Relaxed structures from a DFT study of these cases:
- the reaction C6H4N3* + H2O → benzotriazole + OH* at a full inhibitor layer of benzotriazole (bound by benzotriazole + OH* → C6H4N3* + H2O; 2.1 per nm²) on amorphous SiO2 with 4.1 OH per nm²
- H2O adsorbed on a full inhibitor layer of benzotriazole (bound by benzotriazole + OH* → C6H4N3* + H2O; 2.1 per nm²) on amorphous SiO2 with 4.1 OH per nm²

They can include metastable forms and reference structures, such as a clean host or a free molecule. Learned potentials proposed many of the starting structures, and made any amorphous part.

A slab (C18H23N9O58Si29), relaxed in r2SCAN+rVV10 with the first 34 atoms held:
137
Lattice="12.0481 0 0 -0.1842 12.0409 0 0 0 30" pbc="T T F"
H 6.495 8.504 6
H 1.397 2.37 6.221
H 5.891 4.253 6.189
H 11.44 11.547 6.235
O 0.269 11.591 6.618
O 0.771 2.226 6.933
O 8.161 3.645 7.092
H 10.633 4.226 7.212
Si 6.606 3.958 7.436
Si 6.571 8.685 7.449
Si 0.771 0.764 7.654
O 7.192 10.182 7.744
H 2.94 4.14 7.884
Si 9.444 3.98 8.027
O 5.941 2.668 8.148
O 7.549 7.546 8.092
O 5.076 8.57 8.086
O 2.237 0.405 8.21
O 6.488 5.182 8.481
O 9.145 0.083 8.704
O 11.695 0.874 8.784
O 9.067 5.368 8.81
O 3.884 10.753 8.875
O 9.703 2.679 8.951
Si 7.654 6.183 8.968
Si 7.948 10.878 9.001
Si 3.326 0.06 9.346
Si 10.2 1.178 9.301
Si 4.285 9.267 9.312
O 8.806 9.659 9.647
O 2.968 8.441 9.835
O 6.863 11.426 10.101
O 5.329 9.28 10.562
O 2.308 11.819 10.685
Si 2.995 4.281 9.334
O 2.962 5.875 9.491
O 4.468 1.163 9.657
Si 5.358 2.514 9.662
O 4.374 3.744 9.988
O 1.787 3.545 10.132
O 7.312 6.454 10.522
Si 2.84 7.028 10.583
O 6.535 2.606 10.783
O 10.335 1.106 10.907
Si 9.214 9.475 11.205
O 1.397 6.859 11.305
O 10.702 10.006 11.453
O 11.723 3.278 11.583
O 4.139 7.024 11.572
Si 1.295 3.316 11.665
O 9.028 7.961 11.723
Si 7.104 11.46 11.714
O 9.019 3.16 11.805
Si 10.442 2.365 11.935
Si 4.974 8.39 11.913
Si 7.578 2.422 12.01
Si 7.684 7.086 11.951
Si 2.004 0.295 12.136
O 7.925 0.845 12.098
O 8.186 10.342 12.082
O 1.961 1.93 12.23
O 0.316 11.829 12.358
O 6.413 7.945 12.522
O 1.725 4.615 12.566
Si 1.172 6.137 12.745
O 5.871 11.223 12.733
Si 11.404 10.616 12.776
O 3.97 9.233 12.857
O 8.043 5.947 13.034
O 11.689 6.162 13.33
O 0.226 9.369 13.328
O 2.759 11.623 13.253
O 10.713 1.812 13.427
O 7.01 2.788 13.481
O 1.913 7.186 13.76
O 10.257 11.251 13.758
Si 3.366 10.278 13.94
Si 10.167 0.67 14.411
Si 1.135 8.51 14.355
Si 5.97 11.24 14.388
Si 8.55 5.778 14.548
O 9.003 4.289 14.845
O 6.209 0.72 14.871
O 8.728 1.152 14.925
Si 7.275 1.924 14.853
Si 11.306 6.567 14.866
O 2.276 9.513 14.877
O 4.556 10.679 14.934
O 9.724 6.823 14.957
O 7.215 10.42 14.981
H 7.22 9.453 15.083
H 2.332 2.051 15.316
N 0.507 4.219 15.256
O 0.063 7.87 15.402
N 7.173 6.294 15.567
H 9.291 4.007 15.786
N 11.178 0.549 15.883
N 11.903 5.222 15.862
N 6.909 7.565 15.864
N -0.036 11.727 15.892
N 6.263 5.407 15.973
H 6.677 3.729 16.054
C 2.082 2.559 16.24
O 6.999 2.797 16.174
C 1.158 3.62 16.265
C 5.744 7.504 16.542
C 5.328 6.147 16.597
N 10.878 1.103 17.061
H 9.994 2.662 17.203
H 8.538 3.145 17.234
O 9.45 3.484 17.212
H 3.807 4.734 17.247
N 0.021 5.331 17.181
C 4.131 5.767 17.226
C 4.999 8.517 17.171
H 5.327 9.547 17.156
H 2.024 10.326 17.226
C 0.36 11.712 17.176
C 2.669 2.227 17.436
H 3.406 1.434 17.465
C 0.843 4.307 17.473
C 3.404 6.774 17.81
C 3.844 8.124 17.798
C 1.387 10.984 17.801
C 11.762 0.557 17.913
H 2.467 6.541 18.298
H 3.238 8.861 18.308
C 2.338 2.894 18.647
C 1.428 3.922 18.694
C 1.523 11.158 19.156
C 11.919 0.724 19.299
H 2.827 2.574 19.559
H 1.183 4.431 19.618
H 2.296 10.617 19.691
H 11.286 1.401 19.859
C 0.68 12.03 19.896
H 1.023 0.077 20.964

A slab (C18H23N9O58Si29), relaxed in r2SCAN+rVV10 with the first 34 atoms held:
137
Lattice="12.0481 0 0 -0.1842 12.0409 0 0 0 30" pbc="T T F"
H 6.495 8.504 6
H 1.397 2.37 6.221
H 5.891 4.253 6.189
H 11.44 11.547 6.235
O 0.269 11.591 6.618
O 0.771 2.226 6.933
O 8.161 3.645 7.092
H 10.633 4.226 7.212
Si 6.606 3.958 7.436
Si 6.571 8.685 7.449
Si 0.771 0.764 7.654
O 7.192 10.182 7.744
H 2.94 4.14 7.884
Si 9.444 3.98 8.027
O 5.941 2.668 8.148
O 7.549 7.546 8.092
O 5.076 8.57 8.086
O 2.237 0.405 8.21
O 6.488 5.182 8.481
O 9.145 0.083 8.704
O 11.695 0.874 8.784
O 9.067 5.368 8.81
O 3.884 10.753 8.875
O 9.703 2.679 8.951
Si 7.654 6.183 8.968
Si 7.948 10.878 9.001
Si 3.326 0.06 9.346
Si 10.2 1.178 9.301
Si 4.285 9.267 9.312
O 8.806 9.659 9.647
O 2.968 8.441 9.835
O 6.863 11.426 10.101
O 5.329 9.28 10.562
O 2.308 11.819 10.685
Si 2.994 4.28 9.334
O 2.959 5.873 9.494
O 4.468 1.163 9.657
Si 5.357 2.515 9.662
O 4.373 3.744 9.988
O 1.785 3.542 10.13
O 7.312 6.454 10.522
Si 2.839 7.028 10.584
O 6.534 2.607 10.783
O 10.334 1.105 10.907
Si 9.215 9.474 11.205
O 1.396 6.863 11.307
O 10.705 10.003 11.451
O 11.722 3.278 11.583
O 4.139 7.024 11.571
Si 1.294 3.316 11.664
O 9.027 7.96 11.723
Si 7.105 11.46 11.714
O 9.018 3.16 11.806
Si 10.441 2.364 11.936
Si 4.973 8.391 11.912
Si 7.577 2.423 12.011
Si 7.683 7.087 11.952
Si 2.004 0.295 12.136
O 7.923 0.845 12.098
O 8.189 10.344 12.082
O 1.96 1.931 12.23
O 0.316 11.828 12.357
O 6.412 7.946 12.521
O 1.724 4.617 12.562
Si 1.171 6.138 12.746
O 5.873 11.219 12.734
Si 11.406 10.614 12.774
O 3.967 9.234 12.855
O 8.04 5.949 13.037
O 11.687 6.166 13.327
O 0.228 9.368 13.327
O 2.759 11.624 13.255
O 10.712 1.81 13.427
O 7.009 2.789 13.482
O 1.913 7.184 13.763
O 10.256 11.248 13.754
Si 3.366 10.279 13.939
Si 10.165 0.665 14.409
Si 1.136 8.509 14.355
Si 5.971 11.238 14.389
Si 8.546 5.783 14.552
O 6.206 0.72 14.868
O 8.726 1.149 14.922
Si 7.274 1.922 14.852
O 8.996 4.295 14.853
Si 11.302 6.57 14.863
O 2.277 9.513 14.877
O 4.558 10.676 14.933
O 9.721 6.829 14.956
O 7.218 10.421 14.985
H 7.218 9.455 15.091
N 0.516 4.231 15.245
H 2.355 2.075 15.298
O 0.062 7.872 15.402
N 7.169 6.299 15.573
H 9.284 4.01 15.794
N 11.171 0.538 15.883
N 11.898 5.222 15.855
N 6.887 7.569 15.857
N -0.035 11.726 15.887
N 6.277 5.403 15.999
H 6.686 3.728 16.062
C 2.091 2.569 16.226
O 6.998 2.791 16.176
C 1.161 3.625 16.253
C 5.73 7.498 16.547
C 5.336 6.135 16.622
N 10.867 1.082 17.064
H 5.279 9.542 17.136
H 9.986 2.653 17.207
H 8.53 3.133 17.231
O 9.442 3.473 17.217
N 0.001 5.316 17.177
C 4.972 8.506 17.168
H 2.045 10.342 17.21
C 0.363 11.707 17.169
H 3.847 4.705 17.306
C 4.152 5.742 17.268
C 2.666 2.226 17.424
H 3.408 1.437 17.452
C 0.827 4.295 17.466
C 3.414 6.745 17.846
C 3.829 8.101 17.81
C 1.399 10.988 17.79
C 11.756 0.539 17.913
H 2.487 6.5 18.35
H 3.212 8.835 18.313
C 2.316 2.876 18.639
C 1.399 3.897 18.688
C 1.534 11.154 19.146
C 11.911 0.698 19.3
H 2.795 2.546 19.553
H 1.137 4.391 19.616
H 2.313 10.619 19.677
H 11.27 1.363 19.864
C 0.68 12.011 19.892
H 1.021 0.051 20.961

A slab (C18H21N9O57Si29), relaxed in r2SCAN+rVV10 with the first 34 atoms held:
134
Lattice="12.0481 0 0 -0.1842 12.0409 0 0 0 30" pbc="T T F"
H 6.495 8.504 6
H 1.397 2.37 6.221
H 5.891 4.253 6.189
H 11.44 11.547 6.235
O 0.269 11.591 6.618
O 0.771 2.226 6.933
O 8.161 3.645 7.092
H 10.633 4.226 7.212
Si 6.606 3.958 7.436
Si 6.571 8.685 7.449
Si 0.771 0.764 7.654
O 7.192 10.182 7.744
H 2.94 4.14 7.884
Si 9.444 3.98 8.027
O 5.941 2.668 8.148
O 7.549 7.546 8.092
O 5.076 8.57 8.086
O 2.237 0.405 8.21
O 6.488 5.182 8.481
O 9.145 0.083 8.704
O 11.695 0.874 8.784
O 9.067 5.368 8.81
O 3.884 10.753 8.875
O 9.703 2.679 8.951
Si 7.654 6.183 8.968
Si 7.948 10.878 9.001
Si 3.326 0.06 9.346
Si 10.2 1.178 9.301
Si 4.285 9.267 9.312
O 8.806 9.659 9.647
O 2.968 8.441 9.835
O 6.863 11.426 10.101
O 5.329 9.28 10.562
O 2.308 11.819 10.685
Si 3.005 4.298 9.333
O 2.99 5.893 9.485
O 4.466 1.166 9.654
Si 5.359 2.514 9.669
O 4.378 3.749 9.984
O 1.792 3.601 10.154
O 7.299 6.47 10.514
Si 2.848 7.029 10.592
O 6.505 2.598 10.825
O 10.356 1.122 10.898
Si 9.221 9.485 11.207
O 1.417 6.801 11.339
O 10.708 10.009 11.486
O 11.722 3.326 11.564
O 4.139 7.04 11.59
O 8.998 3.197 11.735
Si 1.296 3.323 11.675
O 9.032 7.967 11.713
Si 7.12 11.476 11.714
Si 10.425 2.415 11.882
Si 7.675 7.113 11.935
Si 4.973 8.41 11.922
Si 7.588 2.42 12.025
Si 2.016 0.296 12.14
O 7.969 0.851 12.071
O 8.199 10.354 12.084
O 1.951 1.925 12.197
O 0.344 11.795 12.396
O 6.416 7.972 12.521
O 1.749 4.57 12.651
O 5.894 11.259 12.743
Si 1.235 6.11 12.803
Si 11.415 10.598 12.815
O 3.981 9.259 12.869
O 8.025 5.972 13.015
O 2.789 11.649 13.255
O 10.65 1.867 13.363
O 0.201 9.331 13.388
O 7.103 2.737 13.535
O 11.793 6.041 13.489
O 1.969 7.207 13.768
O 10.328 11.262 13.844
Si 3.393 10.313 13.955
Si 10.3 0.73 14.423
Si 1.175 8.506 14.388
Si 6.023 11.233 14.4
Si 8.549 5.791 14.513
O 8.949 4.277 14.774
O 6.35 0.688 14.931
Si 7.415 1.897 14.927
O 9.761 6.787 14.945
O 2.286 9.554 14.882
O 7.238 10.343 14.946
O 4.589 10.713 14.938
O 8.872 1.121 15.035
Si 11.347 6.539 14.975
H 7.209 9.377 15.055
N 0.592 1.764 15.308
O 0.148 7.824 15.464
N 11.654 0.895 15.577
H 9.576 4.166 15.559
N 7.21 6.31 15.573
H 3.243 2.693 15.651
N 6.911 7.585 15.815
C 1.59 1.359 16.111
N 6.36 5.412 16.071
C 2.901 1.854 16.245
H 6.88 3.69 16.169
N 11.676 5.291 16.22
O 7.146 2.749 16.255
C 5.781 7.52 16.548
N 11.744 11.991 16.482
N 10.772 4.374 16.594
C 5.427 6.152 16.697
C 1.142 0.23 16.853
N 0.777 5.257 16.888
H 5.269 9.58 17.02
C 3.722 1.201 17.13
C 5.003 8.539 17.124
H 4.751 1.524 17.239
C 4.268 5.765 17.387
H 3.988 4.721 17.459
C 11.369 3.688 17.575
C 0.614 4.247 17.765
C 3.878 8.14 17.8
C 1.809 11.63 17.772
C 3.267 0.089 17.89
C 3.509 6.775 17.922
H 9.925 2.176 18.167
H 3.235 8.89 18.242
C 10.905 2.603 18.337
H 1.468 10.775 18.342
H 2.588 6.537 18.437
H 3.779 11.658 18.575
C 1.476 3.734 18.753
H 2.461 4.148 18.921
C 11.769 2.116 19.284
C 1.009 2.678 19.492
H 11.471 1.269 19.89
H 1.644 2.243 20.255

A slab (C18H21N9O57Si29), relaxed in r2SCAN+rVV10 with the first 34 atoms held:
134
Lattice="12.0481 0 0 -0.1842 12.0409 0 0 0 30" pbc="T T F"
H 6.495 8.504 6
H 1.397 2.37 6.221
H 5.891 4.253 6.189
H 11.44 11.547 6.235
O 0.269 11.591 6.618
O 0.771 2.226 6.933
O 8.161 3.645 7.092
H 10.633 4.226 7.212
Si 6.606 3.958 7.436
Si 6.571 8.685 7.449
Si 0.771 0.764 7.654
O 7.192 10.182 7.744
H 2.94 4.14 7.884
Si 9.444 3.98 8.027
O 5.941 2.668 8.148
O 7.549 7.546 8.092
O 5.076 8.57 8.086
O 2.237 0.405 8.21
O 6.488 5.182 8.481
O 9.145 0.083 8.704
O 11.695 0.874 8.784
O 9.067 5.368 8.81
O 3.884 10.753 8.875
O 9.703 2.679 8.951
Si 7.654 6.183 8.968
Si 7.948 10.878 9.001
Si 3.326 0.06 9.346
Si 10.2 1.178 9.301
Si 4.285 9.267 9.312
O 8.806 9.659 9.647
O 2.968 8.441 9.835
O 6.863 11.426 10.101
O 5.329 9.28 10.562
O 2.308 11.819 10.685
Si 3.014 4.304 9.332
O 3.015 5.9 9.469
O 4.468 1.164 9.654
Si 5.361 2.512 9.671
O 4.383 3.748 9.985
O 1.799 3.622 10.16
O 7.321 6.452 10.523
Si 2.855 7.026 10.584
O 6.504 2.592 10.833
O 10.356 1.121 10.899
Si 9.207 9.48 11.21
O 1.413 6.793 11.305
O 10.686 10.033 11.474
O 11.726 3.322 11.55
O 4.136 7.038 11.59
O 9.002 3.208 11.717
Si 1.299 3.334 11.678
O 9.026 7.968 11.732
Si 7.11 11.49 11.705
Si 10.427 2.422 11.871
Si 4.975 8.405 11.924
Si 7.601 2.424 12.023
Si 7.672 7.092 11.954
Si 2.024 0.307 12.141
O 7.985 0.852 12.061
O 8.178 10.351 12.099
O 1.966 1.938 12.192
O 0.338 11.83 12.39
O 6.423 7.978 12.505
O 1.715 4.585 12.661
O 5.87 11.305 12.719
Si 1.205 6.13 12.777
Si 11.415 10.623 12.79
O 3.983 9.267 12.86
O 8.01 5.968 13.06
O 0.21 9.36 13.343
O 2.795 11.653 13.253
O 10.626 1.898 13.365
O 11.747 6.103 13.43
O 7.156 2.73 13.547
O 1.945 7.226 13.736
O 10.308 11.271 13.82
Si 3.399 10.313 13.955
H 7.979 10.17 14.318
Si 10.309 0.744 14.417
Si 1.167 8.532 14.359
Si 6.004 11.234 14.374
Si 8.428 5.948 14.611
O 7.178 10.241 14.845
O 6.322 0.681 14.941
Si 7.407 1.864 14.927
Si 11.307 6.602 14.92
O 9.732 6.865 14.929
O 2.276 9.569 14.867
O 4.599 10.692 14.942
O 8.865 1.083 15.027
O 8.724 4.455 15.106
N 0.612 1.761 15.274
N 5.861 6.284 15.283
O 0.117 7.876 15.421
N 11.67 0.894 15.548
N 7.116 6.682 15.53
H 3.272 2.681 15.601
H 9.513 4.355 15.747
H 3.096 6.263 15.939
C 1.623 1.329 16.043
N 11.694 5.347 16.129
C 2.938 1.818 16.166
H 7.453 3.609 16.205
C 5.153 6.913 16.235
O 7.093 2.715 16.255
N 11.775 11.964 16.423
C 3.777 6.869 16.52
N 10.838 4.419 16.578
N 7.297 7.506 16.565
N 0.846 5.332 16.696
C 1.185 0.183 16.767
C 3.771 1.14 17.019
C 6.049 7.685 17.029
H 4.797 1.466 17.128
C 11.527 3.747 17.514
C 0.776 4.328 17.588
C 3.341 7.621 17.582
C 1.87 11.549 17.644
C 3.331 0.001 17.748
H 2.287 7.61 17.835
C 5.579 8.46 18.106
H 1.547 10.667 18.183
H 10.178 2.21 18.257
C 11.158 2.664 18.328
C 4.23 8.413 18.358
H 3.862 11.537 18.386
C 1.739 3.847 18.492
H 2.727 4.286 18.54
H 6.258 9.056 18.701
C 0.068 2.209 19.199
H 3.823 8.987 19.183
C 1.361 2.793 19.284
H 11.89 1.365 19.839
H 2.069 2.374 19.987

A slab (C12H18N6O58Si29), relaxed in r2SCAN+rVV10 with the first 34 atoms held:
123
Lattice="12.0481 0 0 -0.1842 12.0409 0 0 0 30" pbc="T T F"
H 6.495 8.504 6
H 1.397 2.37 6.221
H 5.891 4.253 6.189
H 11.44 11.547 6.235
O 0.269 11.591 6.618
O 0.771 2.226 6.933
O 8.161 3.645 7.092
H 10.633 4.226 7.212
Si 6.606 3.958 7.436
Si 6.571 8.685 7.449
Si 0.771 0.764 7.654
O 7.192 10.182 7.744
H 2.94 4.14 7.884
Si 9.444 3.98 8.027
O 5.941 2.668 8.148
O 7.549 7.546 8.092
O 5.076 8.57 8.086
O 2.237 0.405 8.21
O 6.488 5.182 8.481
O 9.145 0.083 8.704
O 11.695 0.874 8.784
O 9.067 5.368 8.81
O 3.884 10.753 8.875
O 9.703 2.679 8.951
Si 7.654 6.183 8.968
Si 7.948 10.878 9.001
Si 3.326 0.06 9.346
Si 10.2 1.178 9.301
Si 4.285 9.267 9.312
O 8.806 9.659 9.647
O 2.968 8.441 9.835
O 6.863 11.426 10.101
O 5.329 9.28 10.562
O 2.308 11.819 10.685
Si 3.014 4.3 9.332
O 3.009 5.896 9.464
O 4.471 1.165 9.658
Si 5.366 2.514 9.674
O 4.386 3.749 9.986
O 1.804 3.608 10.161
O 7.329 6.427 10.537
Si 2.851 7.023 10.579
O 6.511 2.605 10.842
O 10.354 1.106 10.901
Si 9.209 9.463 11.205
O 1.414 6.79 11.302
O 10.707 9.979 11.443
O 11.734 3.293 11.561
O 4.137 7.03 11.58
O 9.027 3.193 11.741
Si 1.306 3.322 11.679
O 9.011 7.957 11.729
Si 7.121 11.483 11.702
Si 10.443 2.391 11.891
Si 4.96 8.406 11.912
Si 7.613 2.427 12.027
Si 7.657 7.085 11.972
Si 2.02 0.297 12.143
O 7.977 0.853 12.058
O 8.201 10.36 12.092
O 1.968 1.927 12.202
O 0.334 11.807 12.358
O 6.41 8.006 12.488
O 1.707 4.577 12.657
O 5.879 11.298 12.718
Si 1.197 6.122 12.772
O 3.956 9.261 12.841
Si 11.441 10.574 12.75
O 7.934 6.046 13.17
O 0.26 9.336 13.313
O 2.781 11.639 13.264
O 10.661 1.853 13.389
O 11.726 6.125 13.382
O 7.203 2.735 13.565
O 1.958 7.193 13.741
O 10.319 11.203 13.775
Si 3.379 10.291 13.953
Si 10.302 0.663 14.392
Si 1.176 8.494 14.359
Si 5.983 11.242 14.366
H 8.066 10.417 14.55
Si 8.17 6.393 14.757
O 7.167 10.232 14.845
O 6.283 0.689 14.942
O 8.82 0.927 14.937
Si 7.429 1.823 14.919
Si 11.241 6.621 14.861
O 9.699 6.983 14.871
O 2.281 9.535 14.884
O 4.602 10.652 14.926
H 7.073 8.372 15.085
O 7.112 7.438 15.345
N 0.667 1.332 15.392
O 0.104 7.851 15.397
N 11.544 0.727 15.643
O 8.128 5.053 15.647
H 3.425 1.718 15.931
H 9.027 4.79 16.017
N 11.529 5.313 16.031
H 7.41 3.667 16.105
O 7.292 2.701 16.241
C 1.495 0.779 16.293
C 2.865 1.003 16.521
N 10.574 4.494 16.495
N 0.687 5.149 16.563
N 11.359 11.846 16.612
C 0.578 11.867 17.058
C 11.204 3.74 17.412
C 3.454 0.258 17.511
C 0.516 4.157 17.454
H 4.512 0.382 17.708
C 1.2 11.123 18.078
H 9.691 2.39 18.196
C 10.721 2.719 18.248
C 2.537 11.355 18.281
C 1.427 3.574 18.352
H 2.462 3.888 18.381
H 0.646 10.395 18.656
H 3.064 10.793 19.044
C 11.628 2.168 19.118
C 0.936 2.592 19.174
H 11.311 1.373 19.78
H 1.599 2.104 19.877
